Relaxed crystal structures

InS (P2/m), relaxed in r2SCAN:
{"group": "P2/m", "cell": {"a": 4.714, "b": 3.959, "c": 21.405, "beta": 92.01}, "sites": [["In", "2m", 0.1482, 0, 0.0573], ["In", "2n", 0.3107, 0.5, 0.1941], ["In", "2n", 0.5925, 0.5, 0.3108], ["In", "2m", 0.1144, 0, 0.4404], ["S", "2n", 0.4794, 0.5, 0.0814], ["S", "2m", 0.9805, 0, 0.1696], ["S", "2m", 0.9303, 0, 0.328], ["S", "2n", 0.4458, 0.5, 0.423]]}
